Relaxed structures from a DFT study of I on Te's site at the intrinsic stacking fault on (111) in ZnTe (F-43m)

They can include metastable forms and reference structures, such as a clean host or a free molecule. Learned potentials proposed many of the starting structures, and made any amorphous part.

A guest at one site (ITe95Zn96, charge +1), relaxed in r2SCAN:
192
Lattice="12.9704 -7.4884 0 0 14.9769 0 0 0 28.2747" pbc="T T T"
Zn 10.794 -3.735 0.01
Zn 6.501 3.753 0.009
Zn 2.162 11.216 0.009
Zn 4.516 -0.11 0.065
Zn 2.162 3.973 0.068
Zn 12.773 7.375 0.069
Te 6.483 -3.744 2.635
Te 10.799 -3.738 2.641
Te 8.646 0.003 2.634
Te 10.812 3.744 2.635
Te 6.495 3.751 2.641
Te -0.001 7.487 2.634
Te 4.325 7.487 2.635
Te 8.648 7.492 2.635
Te 2.162 11.222 2.641
Te 0.005 0.003 2.661
Te 4.32 0.003 2.659
Te 2.162 3.74 2.66
Zn 12.947 -4.978 3.535
Zn 6.499 -1.255 3.535
Zn 10.807 -1.24 3.53
Zn 4.347 2.51 3.535
Zn 8.654 2.495 3.53
Zn 12.966 2.491 3.531
Zn 6.488 6.248 3.53
Zn 10.796 6.233 3.535
Zn 2.162 6.257 3.535
Zn 4.329 9.98 3.53
Zn 8.64 9.984 3.531
Zn 2.163 13.703 3.535
Te 8.645 -4.991 6.167
Te 2.162 -1.249 6.168
Te 6.485 -1.248 6.169
Te 10.808 -1.246 6.167
Te -0.001 2.497 6.168
Te 4.325 2.497 6.168
Te 8.649 2.497 6.167
Te 2.162 6.241 6.169
Te 6.486 6.242 6.167
Te 10.809 6.241 6.169
Te 0 9.984 6.167
Te 4.324 9.984 6.167
Zn 10.805 -6.239 7.054
Zn 8.648 -2.496 7.054
Zn 12.968 -2.492 7.054
Zn 2.162 1.249 7.051
Zn 6.489 1.249 7.054
Zn 10.809 1.249 7.055
Zn 4.326 4.996 7.054
Zn 8.646 4.992 7.054
Zn 12.969 4.99 7.054
Zn 2.162 8.738 7.054
Zn 6.485 8.737 7.055
Zn 4.325 12.478 7.054
Te 10.809 -6.24 9.693
Te 4.323 -2.496 9.693
Te 8.647 -2.496 9.693
Te 2.162 1.248 9.691
Te 6.485 1.249 9.693
Te 10.809 1.249 9.694
Te 0 4.992 9.693
Te 4.324 4.992 9.693
Te 8.647 4.993 9.694
Te 2.162 8.737 9.694
Te 6.485 8.737 9.694
Te 0 12.481 9.693
Zn 6.485 -3.744 10.58
Zn 10.808 -3.743 10.58
Zn 0 0 10.579
Zn 4.323 0 10.579
Zn 8.647 0.001 10.58
Zn 2.162 3.745 10.579
Zn 6.486 3.745 10.58
Zn 10.809 3.745 10.58
Zn 0 7.489 10.58
Zn 4.324 7.489 10.58
Zn 8.647 7.489 10.58
Zn 2.162 11.233 10.58
Te 6.485 -3.744 13.234
Te 10.809 -3.744 13.233
Te 0 0 13.233
Te 4.323 0 13.233
Te 8.646 0 13.233
Te 2.162 3.744 13.233
Te 6.485 3.744 13.233
Te 10.809 3.745 13.234
Te 0 7.488 13.234
Te 4.323 7.488 13.234
Te 8.647 7.489 13.234
Te 2.162 11.233 13.234
Zn 10.809 -6.24 14.121
Zn 4.323 -2.496 14.121
Zn 8.647 -2.496 14.12
Zn 2.162 1.248 14.12
Zn 6.485 1.248 14.121
Zn 10.808 1.248 14.12
Zn 0 4.992 14.121
Zn 4.323 4.992 14.121
Zn 8.646 4.992 14.12
Zn 2.162 8.737 14.12
Zn 6.485 8.737 14.12
Zn 0 12.481 14.121
Te 10.809 -6.241 16.778
Te 4.324 -2.496 16.778
Te 8.647 -2.496 16.777
Te 2.162 1.248 16.778
Te 6.485 1.248 16.778
Te 10.809 1.248 16.776
Te 0.001 4.993 16.777
Te 4.323 4.993 16.778
Te 8.647 4.992 16.777
Te 2.162 8.737 16.777
Te 6.485 8.737 16.776
Te 0 12.481 16.778
Zn 6.486 -3.745 17.655
Zn 10.809 -3.744 17.653
Zn 0 0 17.654
Zn 4.324 0 17.655
Zn 8.648 0 17.655
Zn 2.162 3.744 17.654
Zn 6.485 3.744 17.654
Zn 10.808 3.744 17.655
Zn 0 7.489 17.655
Zn 4.324 7.489 17.655
Zn 8.646 7.488 17.655
Zn 2.162 11.233 17.654
Te 6.486 -3.745 20.306
Te 10.806 -3.742 20.306
Te -0.001 -0.001 20.308
Te 4.325 -0.001 20.309
Te 8.648 0 20.306
Te 2.162 3.746 20.308
Te 6.489 3.746 20.306
Te 10.808 3.743 20.306
Te -0.001 7.49 20.306
Te 4.325 7.49 20.306
Te 8.646 7.489 20.306
Te 2.162 11.229 20.306
Zn 8.647 -4.993 21.181
Zn 12.966 -4.99 21.166
Zn 6.489 -1.25 21.175
Zn 10.81 -1.246 21.181
Zn 4.328 2.499 21.166
Zn 8.648 2.495 21.181
Zn 2.162 6.245 21.175
Zn 6.485 6.242 21.181
Zn 10.805 6.238 21.175
Zn -0.001 9.985 21.181
Zn 4.325 9.985 21.181
Zn 2.162 13.724 21.166
Te 8.645 -4.993 23.837
Te 12.947 -4.978 23.835
Te 6.496 -1.254 23.832
Te 10.809 -1.246 23.837
Te 4.348 2.51 23.834
Te 8.649 2.496 23.837
Te 6.486 6.242 23.837
Te 10.798 6.235 23.832
Te 2.162 6.253 23.832
Te -0.001 9.984 23.837
Te 4.325 9.984 23.837
Te 2.162 13.701 23.835
Zn 2.163 1.248 24.484
Zn 4.347 -2.501 24.707
Zn 8.656 -2.501 24.722
Zn 6.502 1.232 24.707
Zn 10.809 1.248 24.72
Zn 0.007 5.015 24.706
Zn 4.317 5.015 24.706
Zn 8.638 4.987 24.723
Zn 12.948 4.987 24.706
Zn 2.162 8.747 24.723
Zn 6.486 8.737 24.72
Zn 10.793 8.72 24.706
Te 10.79 -6.224 27.362
Te 8.645 -2.494 27.372
Te 12.947 -2.487 27.362
I 2.162 1.249 27.375
Te 10.809 1.249 27.37
Te 6.505 1.264 27.362
Te 4.348 5.002 27.362
Te 8.65 4.995 27.372
Te 2.162 8.734 27.372
Te 6.486 8.737 27.37
Te 0.004 12.456 27.362
Te 4.32 12.457 27.362
Zn 8.661 -0.004 28.27
Zn 12.967 0.015 28.27
Zn 10.798 3.734 28.27
Zn 4.327 7.504 28.27
Zn 8.633 7.485 28.27
Zn 6.497 11.223 28.27
